Relaxed surfaces of Mg13InTe7Se7 (R3)

Miller indices refer to the conventional cell with roughly a = 11.6 Å, c = 42.5 Å. A slab's termination, or an adsorbate's site, needn't be the most stable one. Unless it was free, the lattice is the bulk crystal's, which may come from another functional.

A (10-11) slab (4 In, 52 Mg, 28 Se and 28 Te atoms), relaxed in r2SCAN with the first 63 atoms held:
112
Lattice="11.7184 0 0 -5.8592 14.6589 0 0 0 33.6333" pbc="T T F"
Te 8.36 4.93 11.417
Mg 5.859 6.101 11.666
Se 10.898 1.468 11.759
Mg 8.303 2.247 12.049
Se -2.002 8.856 12.143
Te -4.178 12.514 12.147
Mg 5.033 13.57 12.352
Mg 7.429 9.777 12.771
Te 0.828 5.36 12.868
Mg -1.712 6.499 13.013
Se 3.371 1.728 13.235
Mg 0.909 2.657 13.511
Te 0 12.553 13.612
Se 2.977 9.246 13.787
Mg -2.416 13.841 13.809
Te 5.052 5.607 14.271
In 0 9.41 14.357
Mg 2.571 6.842 14.46
Se 7.552 2.046 14.576
Mg 5.084 2.914 14.861
Te 4.212 13.207 14.942
Mg 1.631 14.155 15.132
Se 6.818 9.654 15.357
Mg 4.335 10.463 15.547
Te 9.24 6.02 15.649
Mg 6.741 7.138 15.811
Se 0 2.507 15.995
Mg 9.201 3.3 16.221
Te -3.358 13.549 16.382
Mg 0 0.001 16.589
Te 1.65 6.351 17.044
Se -0.976 10.046 17.161
Mg -3.38 10.845 17.156
Mg -0.859 7.526 17.345
Se 4.187 2.813 17.432
Mg 1.608 3.663 17.754
Te 0.847 13.846 17.761
Mg 4.201 0.261 18.04
Se 3.341 10.278 17.985
Te 5.859 6.769 18.46
Mg 0.881 11.139 18.514
Mg 3.259 7.825 18.706
Se 8.352 3.141 18.816
In 5.859 4.054 19.104
Te 5.005 14.207 19.158
Mg 8.343 0.591 19.432
Se 7.418 10.661 19.6
Mg 4.904 11.454 19.724
Te -1.693 6.949 19.931
Mg 7.577 8.178 20.193
Se 0.795 3.393 20.257
Mg -1.668 4.279 20.618
Te -2.528 14.518 20.594
Mg 0.785 0.872 20.934
Se 0 10.932 20.95
Mg -2.452 11.767 21.16
Te 2.5 7.272 21.292
Mg 0 8.442 21.54
Se 5.038 3.809 21.634
Mg 2.443 4.589 21.924
Te 7.541 0.198 22.022
Se 3.857 11.198 22.018
Mg 5.033 1.253 22.226
Te 7.763 3.771 6.865
Se 5.229 7.581 6.928
Mg 5.677 5.236 7.569
Te 6.857 11.501 7.552
Se 10.155 0.511 7.746
Se -2.393 7.823 8.222
Te 0.139 4.37 8.285
Mg 7.024 8.844 8.303
Mg 7.969 1.594 8.424
Mg 4.729 12.797 8.434
Mg 9.258 5.352 8.667
Mg 3.952 7.578 9.001
Te -0.72 11.87 8.951
Se 2.536 0.754 9.106
In 0.167 1.78 9.231
Mg -3.269 12.809 9.387
Mg -0.944 9.234 9.715
Te 4.153 4.721 9.922
Se 1.692 8.286 9.88
Mg 1.475 5.742 10.212
Se 6.598 1.053 10.54
Mg 4.116 1.928 10.688
Te 3.292 12.232 10.698
Se 5.768 8.572 10.899
Mg 0.641 13.1 10.909
Mg 3.378 9.578 11.348
Mg 1.587 12.126 22.582
Te 6.605 7.83 22.767
Se 8.988 4.047 22.86
Mg 4.018 8.856 22.999
Mg 6.649 5.102 23.249
Te 0.027 0.323 23.549
Se -3.242 11.632 23.655
Mg 9.284 1.617 23.76
Mg -3.077 9.161 23.922
Te -0.873 7.652 24.34
Se 1.505 4.344 24.417
In 5.389 11.975 24.464
Mg 1.951 1.868 24.623
Mg -1.276 12.826 24.64
Mg -1.19 4.681 24.784
Te 4.502 0.929 25.076
Se 0.97 11.91 25.073
Mg 1.015 9.427 25.229
Mg 3.431 5.822 25.288
Se 5.754 4.999 25.63
Te 3.475 8.491 25.737
Mg 6.623 2.719 25.909
Te 9.303 2.579 26.406

A (10-11) slab (4 In, 52 Mg, 28 Se and 28 Te atoms), relaxed in r2SCAN with the first 63 atoms held:
112
Lattice="11.7184 0 0 -5.8592 14.6589 0 0 0 33.8636" pbc="T T F"
Se 1.559 8.319 11.413
Mg -0.955 9.112 11.537
Te 4.166 4.608 11.745
Mg 1.718 5.836 12.006
Se 6.654 1.051 12.07
Mg 4.191 1.937 12.431
Te 3.331 12.176 12.407
Mg 0.785 13.189 12.747
Se 5.859 8.59 12.763
Mg 3.408 9.425 12.973
Te 8.36 4.93 13.105
Se 10.898 1.468 13.447
Mg 5.859 6.101 13.353
Mg 8.303 2.247 13.737
Se -2.002 8.856 13.831
Te -4.178 12.514 13.835
Mg 5.033 13.57 14.039
Mg 7.429 9.777 14.459
Te 0.828 5.36 14.556
Mg -1.712 6.499 14.7
Se 3.371 1.728 14.923
Mg 0.909 2.657 15.198
Te 0 12.553 15.3
Se 2.977 9.246 15.475
Mg -2.416 13.841 15.496
Te 5.052 5.607 15.959
In 0 9.41 16.045
Mg 2.571 6.842 16.148
Se 7.552 2.046 16.263
Mg 5.084 2.914 16.549
Te 4.212 13.207 16.63
Mg 1.631 14.155 16.819
Se 6.818 9.654 17.044
Mg 4.335 10.463 17.234
Te 9.24 6.02 17.337
Mg 6.741 7.138 17.498
Se 0 2.507 17.682
Mg 9.201 3.3 17.909
Te -3.358 13.549 18.07
Mg 0 0.001 18.276
Te 1.65 6.351 18.732
Se -0.976 10.046 18.849
Mg -3.38 10.845 18.844
Mg -0.859 7.526 19.033
Se 4.187 2.813 19.12
Mg 1.608 3.663 19.441
Te 0.847 13.846 19.448
Mg 4.201 0.261 19.728
Se 3.341 10.278 19.672
Te 5.859 6.769 20.148
Mg 0.881 11.139 20.202
Mg 3.259 7.825 20.393
Se 8.352 3.141 20.503
In 5.859 4.054 20.792
Te 5.005 14.207 20.845
Mg 8.343 0.591 21.12
Se 7.418 10.661 21.288
Mg 4.904 11.454 21.412
Te -1.693 6.949 21.619
Se 0.795 3.393 21.944
Mg 7.577 8.178 21.88
Mg -1.668 4.279 22.305
Te -2.528 14.518 22.282
Te 3.601 3.64 7.178
Se 0.604 7.242 7.289
Te 2.513 11.205 7.888
Mg 1.526 5.07 7.998
Se 5.985 0.358 8.084
Mg -1.659 6.654 8.095
Te 7.848 4.29 8.411
Mg 3.835 1.433 8.689
Se 4.731 7.633 8.78
Mg 0.465 12.649 8.774
Mg 5.166 5.184 8.938
Mg 2.351 8.604 8.854
Se 10.036 0.469 9.328
Te 6.732 11.498 9.26
Mg 7.689 1.57 9.522
Mg 4.207 12.488 9.669
Se -2.695 7.934 9.997
Mg 6.462 8.89 10.14
Te -0.028 4.432 10.282
Mg 8.959 5.445 10.58
Se 2.454 0.771 10.808
In -0.07 1.671 10.864
Te -0.915 11.85 11.014
Mg -3.524 12.778 11.1
Mg 0.813 0.883 22.616
Se -0.066 10.945 22.676
Mg -2.607 11.802 22.914
Te 2.411 7.417 22.984
Se 4.851 3.716 23.134
Mg -0.129 8.475 23.401
Mg 2.396 4.7 23.49
Mg 1.876 12.075 23.742
Te 7.629 0.158 23.845
Se 4.237 11.266 23.935
Mg 5.032 1.243 24.03
Mg 4.381 8.786 24.177
Te 6.639 7.342 24.64
Se 9.068 4.019 24.767
Mg 9.657 1.576 25.024
Mg 6.385 4.413 25.075
Se -3.3 11.523 25.336
Te 0.408 0.557 25.429
Mg -3.146 9.088 25.584
Mg -0.715 5.487 25.657
Se 1.644 4.75 25.921
Te -0.695 8.136 26.121
Mg 2.363 2.421 26.219
In 5.93 12.132 26.403
Te 5.087 2.308 26.617

A (02-21) slab (6 In, 78 Mg, 42 Se and 42 Te atoms), relaxed in r2SCAN with the first 73 atoms held:
168
Lattice="11.7184 0 0 -5.8592 28.7263 0 0 0 29.3906" pbc="T T F"
Te 0.847 12.599 11.51
Mg 3.342 16.991 11.479
Se 5.038 1.843 11.698
Mg 7.577 6.441 11.846
In 5.859 23.369 11.829
Te 3.381 19.742 11.876
Se 7.418 8.976 12.143
Mg -1.658 13.512 12.142
Mg 2.443 2.476 12.238
Te 5.859 26.577 12.209
Se -1.672 16.117 12.448
Mg 0.882 20.736 12.412
Mg 4.904 9.678 12.532
Te 2.5 5.212 12.567
Mg 3.443 27.719 12.836
Te 5.005 12.459 12.947
Se 0.959 23.255 12.851
Mg 7.468 16.805 13.042
Se 9.23 1.58 13.173
Mg 0 6.226 13.202
Te 7.509 19.573 13.3
Mg -1.524 23.949 13.307
Se 0 8.766 13.503
Mg 2.484 13.343 13.562
Te -1.647 26.734 13.683
Mg 6.768 2.358 13.751
Se 2.493 15.95 13.86
Mg 9.267 9.479 13.988
Mg 5 20.574 13.987
Te 6.687 5.117 14.077
Mg -4.228 27.559 14.187
Te 9.19 12.256 14.402
In 0 16.708 14.445
Se 1.693 1.418 14.541
Mg 4.147 6.137 14.604
Se 3.857 8.649 14.598
Se 4.884 23.003 14.68
Te 0 19.478 14.774
Mg 2.479 23.755 14.95
Mg 10.943 2.135 15.108
Mg 6.644 13.091 15.069
Te 2.501 26.56 15.153
Se 6.654 15.691 15.3
Mg -2.6 20.386 15.367
Te -0.807 4.867 15.479
Mg 1.57 9.299 15.504
Se -2.518 22.937 15.533
Mg 0 27.532 15.729
Te 1.681 12.084 15.859
Mg 4.191 16.399 15.944
Se 5.859 1.363 16.032
Mg 8.43 5.962 16.081
Te 4.166 19.143 16.217
Se 8.837 8.45 16.276
Mg 6.741 23.564 16.326
Mg -0.826 13.005 16.414
Mg 3.342 2.03 16.517
Te -5.012 26.365 16.549
Se -0.821 15.609 16.737
Te 3.381 4.781 16.915
In 5.859 8.409 16.867
Mg 1.718 20.206 16.885
Te 5.859 11.616 17.248
Se 1.559 22.742 17.182
Mg 4.201 27.277 17.181
Mg 8.303 16.241 17.277
Se 10.046 1.157 17.487
Mg 0.882 5.776 17.451
Te -3.359 18.978 17.606
Mg -0.955 23.444 17.571
Se 0.959 8.295 17.89
Mg 3.443 12.759 17.875
Te -0.855 26.224 17.985
Te -0.031 13.127 6.86
Te 2.874 20.115 7.048
Se 4.212 2.239 7.568
Te 5.031 27.366 7.779
Mg 1.61 22.325 7.895
Te 1.717 5.831 7.956
Se 6.823 9.712 7.96
Mg -2.002 14.311 8.069
Te 4.233 13.469 8.328
Se -2.447 16.775 8.335
Se -0.098 24.028 8.327
Mg 2.16 3.214 8.577
Mg 4.691 10.878 8.605
Mg 1.394 18.711 8.732
Te 6.896 20.282 8.723
Mg 2.833 28.592 8.718
Se 8.388 2.316 8.92
Mg 1.529 13.81 8.896
Te -2.456 27.315 9.073
Mg -0.446 6.877 9.176
In 5.86 2.779 9.336
Se -0.731 9.318 9.316
Mg 7.136 17.632 9.26
Mg 4.324 20.855 9.396
Se 3.484 23.353 9.413
Mg -2.193 24.663 9.448
Mg 8.67 10.278 9.626
Te 5.928 5.643 9.707
Mg 6.029 8.327 9.785
Se 1.547 16.415 9.753
Mg 4.225 25.747 9.778
Mg -4.952 28.099 9.843
Mg 3.26 6.453 10.144
Te 8.336 12.971 10.102
Te -0.605 20.012 10.204
Mg -0.887 17.181 10.254
Se 0.761 1.921 10.362
Se 3.544 9.14 10.376
Mg 1.277 24.192 10.455
Mg 5.735 13.811 10.577
Te 1.71 27.024 10.746
Mg 10.008 2.677 10.919
Mg -3.24 20.782 10.884
Se 5.834 16.354 11.097
Te 10.036 5.439 11.155
Mg 0.783 9.858 11.244
Mg -0.996 28.006 11.26
Se -2.981 23.29 11.389
Mg 7.519 1.887 18.024
Se 3.378 15.353 18.144
Mg -1.499 9.05 18.33
Te 7.502 4.668 18.387
Mg 5.838 19.932 18.393
Se 5.76 22.544 18.55
Mg 0.916 16.148 18.737
Mg -3.389 27.088 18.727
Se 2.446 1.003 18.752
Te -1.82 11.796 18.756
Te 0.759 18.877 19.063
Mg 4.979 5.625 19.184
Mg 3.208 23.175 19.2
In -0.024 1.802 19.546
Mg 7.251 12.565 19.514
Se 7.538 15.218 19.551
Mg 5.231 16.355 19.626
Te 3.365 26.011 19.562
Se -1.807 22.427 19.745
Mg 0.978 27.314 19.658
Se 4.924 8.166 19.797
Mg -1.829 19.848 19.787
Mg 2.289 9.037 19.861
Te 0.206 4.627 19.977
Mg 9.403 5.719 19.978
Mg -4.094 23.414 20.037
Se 6.633 0.973 20.229
Mg 4.319 1.938 20.263
Te 2.619 11.765 20.36
Mg 0.105 12.815 20.37
Se 9.475 8.086 20.582
Mg 7.19 9.049 20.601
Mg 2.726 19.842 20.708
Te 5.201 18.749 20.827
Se -0.025 15.216 20.886
Mg -2.241 16.45 20.992
Mg 5.363 27.18 21.069
Te -3.972 25.905 21.156
Se 2.366 22.187 21.348
Te 4.419 4.298 21.576
Mg 2.272 5.921 21.62
Se 10.993 0.824 21.718
Mg 4.233 9.836 21.832
Te 6.612 11.288 21.982
Te -2.313 18.829 22.212
Se 2.1 8.308 22.288
In -0.339 21.917 22.405

A (10-17) slab (4 In, 52 Mg, 28 Se and 28 Te atoms), relaxed in r2SCAN with the first 41 atoms held:
112
Lattice="11.7184 0 0 -5.8592 27.6435 0 0 0 24.6237" pbc="T T F"
Mg 10.763 3.125 10.636
Mg 1.631 10.427 10.728
Se 2.493 15.609 10.702
Te 0 8.221 10.81
Te 5.052 22.782 10.997
Mg -4.977 24.953 10.98
Se 1.559 2.481 11.115
Mg 4.191 17.694 11.15
Te 4.212 9.629 11.273
Mg 3.408 4.37 11.417
Mg 5.859 11.822 11.387
Se 6.654 16.816 11.53
Te -2.478 24.055 11.666
Mg -3.416 18.843 11.843
Mg -0.859 26.321 11.777
Se 5.859 3.635 11.866
Te 8.361 10.897 12.036
Mg 7.429 5.678 12.204
Mg -1.658 13.04 12.217
Se -0.821 18.091 12.197
Se 9.717 4.584 12.423
Te 1.65 25.283 12.406
Mg 3.259 27.502 12.516
Mg 0.909 20.174 12.573
Te 0.847 12.089 12.789
Mg 2.484 14.265 12.956
Se 3.371 19.327 13.043
Te 5.859 26.587 13.098
Mg 1.718 1.167 13.304
Se 2.977 6.032 13.295
Mg 5.084 21.319 13.334
Te 5.005 13.34 13.508
In 0 6.554 13.577
Mg 4.335 8.14 13.656
Mg 6.644 15.535 13.805
Se -4.166 20.507 13.754
Te 4.166 0.121 13.999
Mg -2.518 22.56 14.01
Mg 5.859 2.315 14.058
Se 6.818 7.439 14.101
Te -2.528 14.584 14.292
Te -0.104 19.244 6.049
Te 8.061 15.81 6.94
Te 6.624 3.034 7.253
Mg -1.968 17.992 7.447
Se -1.762 24.045 7.439
Se -2.263 10.948 7.797
Mg 8.219 13.15 7.98
Te -0.734 4.257 8.122
Mg 8.323 4.846 8.115
Mg 1.518 19.609 8.087
Se 2.44 25.227 8.164
In -0.092 25.603 8.292
Se 1.895 11.853 8.614
Te 4.106 18.72 8.564
Mg -0.498 12.457 8.724
Te 3.414 5.489 8.859
Se -5.224 26.453 8.914
Mg 4.051 27.067 8.907
Mg 0.827 6.206 9.129
Se 5.923 13.292 9.29
Mg 3.41 13.725 9.306
Te -3.272 20.042 9.285
Mg 5.781 20.671 9.303
Mg -1.695 22.401 9.384
Mg 7.387 15.483 9.544
Se 4.861 0.084 9.644
Mg 2.272 0.567 9.575
Mg 4.925 7.538 9.65
Mg 6.609 2.183 9.749
Te 7.616 7.082 9.712
In -0.061 16.715 9.747
Mg 9.261 9.391 9.844
Se -1.787 14.277 10.006
Te 0.848 21.481 10.116
Mg 2.508 23.665 10.245
Se 9.014 1.209 10.417
Mg -0.842 16.99 14.431
Se -0.097 21.703 14.395
Mg 8.131 9.611 14.453
Mg 1.593 23.599 14.518
Te 8.373 1.214 14.84
Mg 10.053 3.527 14.804
Se 4.155 23.078 14.843
Te 1.741 16.037 15.052
Mg 2.887 4.395 15.2
Se -1.13 9.407 15.241
Mg 1.119 10.788 15.324
In 5.945 24.981 15.415
Te 0.857 2.651 15.473
Mg 5.088 11.38 15.459
Mg 3.502 18.41 15.486
Se 3.351 9.587 15.567
Mg -0.116 14.188 15.721
Mg -3.959 18.848 15.679
Mg -1.426 25.589 15.685
Mg 6.883 5.705 15.967
Te 5.821 17.027 16.024
Se -3.393 24.015 15.998
Mg -1.273 7.107 16.071
Te 5.168 3.686 16.413
Mg 2.668 26.612 16.413
Se 7.257 10.802 16.531
Mg -2.072 11.489 16.527
Mg 0.23 20.246 16.468
Se 0.853 24.85 16.659
Te -1.576 18.269 16.825
Te 9.252 5.02 17.119
Se 0.177 12.301 17.242
Mg 3.278 23.142 17.234
Te 2.704 20.386 17.545
Se 4.595 25.455 17.611

A (10-14) slab (4 In, 52 Mg, 28 Se and 28 Te atoms), relaxed in r2SCAN with the first 47 atoms held:
112
Lattice="11.7184 0 0 0 19.6604 0 0 0 28.4656" pbc="T T F"
Mg 5.033 3.915 11.416
Mg 5 13.873 11.407
Mg 10.763 18.464 11.492
Mg 10.943 8.637 11.576
Te 7.509 12.705 11.737
Te 7.541 2.899 11.769
Se 1.693 7.742 11.765
Se 1.559 17.715 11.783
Mg 9.118 14.814 12.434
Mg 9.302 4.881 12.54
Mg 3.342 9.653 12.558
Mg 3.408 19.456 12.576
Se 5.859 8.854 12.76
Te 0 13.777 12.752
Se 5.859 18.627 12.814
Te 0 3.668 13.017
Mg 1.631 5.817 13.526
Mg 1.718 15.866 13.542
Se 9.717 19.394 13.603
Mg 7.429 0.846 13.684
Mg 7.468 10.737 13.701
Te 4.212 4.902 13.838
Se 10.046 9.84 13.85
Te 4.166 14.673 13.933
Mg 5.859 6.986 14.532
Mg 5.859 16.772 14.574
In 0 11.754 14.672
Se 2.977 0.897 14.829
Te 8.361 5.921 14.912
Se 2.493 10.819 14.881
Te 8.36 15.635 14.948
In 0 1.325 15.24
Mg 10.007 17.793 15.539
Mg 4.335 2.833 15.739
Mg 10.061 7.939 15.657
Mg 4.191 12.708 15.868
Se 6.818 2.038 15.981
Te 0.847 6.87 15.955
Se 6.654 11.761 16
Te 0.828 16.735 15.986
Mg 2.571 18.817 16.618
Mg 2.484 8.923 16.695
Mg 8.303 13.632 16.841
Mg 8.338 3.971 16.939
Te 5.005 7.884 16.981
Se 10.898 12.813 16.982
Te 5.052 17.653 17.075
In 6.273 5.763 7.027
In 6.26 15.609 7.051
Te 2.583 8.351 7.341
Te 2.533 18.236 7.337
Se 8.382 13.79 7.603
Se 8.447 4.074 7.658
Te 7.161 9.365 8.326
Te 7.109 19.291 8.314
Mg 4.509 0.077 8.368
Mg 4.563 9.831 8.383
Se 0.838 14.683 8.693
Se 0.857 4.802 8.79
Mg 10.091 15.114 8.792
Mg 10.14 5.357 8.915
Mg 8.215 11.81 9.141
Mg 8.208 2.066 9.16
Mg 2.643 6.463 9.421
Mg 2.542 16.399 9.444
Mg 1.486 19.496 9.429
Mg 1.53 9.555 9.454
Te 10.787 0.881 9.633
Te 10.838 10.673 9.689
Se 5.099 5.875 9.81
Se 5.011 15.802 9.821
Mg 0.833 12.77 10.271
Te 3.405 1.703 10.468
Mg 0.752 2.953 10.467
Te 3.43 11.539 10.451
Mg 6.74 17.638 10.541
Mg 6.79 7.709 10.56
Se 9.183 16.621 10.667
Se 9.274 6.829 10.863
Se 10.776 3.014 17.247
Mg 6.64 0.18 17.856
Se 3.365 3.913 17.889
Mg 0.873 4.771 17.908
Mg 6.604 9.956 17.939
Mg 0.891 14.627 17.886
Se 3.349 13.744 18.02
Te 9.245 18.816 18.035
Te 9.224 8.976 18.103
Mg 4.943 5.809 18.955
Mg 10.899 11.042 19.019
Se 7.55 14.758 19.022
Mg 5.01 15.626 19.03
Te 1.681 0.065 19.136
Se 7.501 5.03 19.106
Mg 10.831 1.226 19.166
Te 1.706 9.866 19.204
Mg 9.522 16.387 19.282
Mg 9.533 6.563 19.396
Mg 3.614 1.992 19.514
Mg 3.61 11.804 19.623
Se 0.027 15.593 20.044
Se 0.045 5.748 20.1
Mg 2.008 17.17 20.343
Te 5.916 0.976 20.417
Mg 1.995 7.32 20.419
Te 5.928 10.795 20.493
Mg 7.794 2.929 20.562
Mg 7.848 12.716 20.551
Se 4.124 6.444 21.167
Se 4.085 16.246 21.203
Te 10.324 12.219 21.374
Te 10.208 2.356 21.539
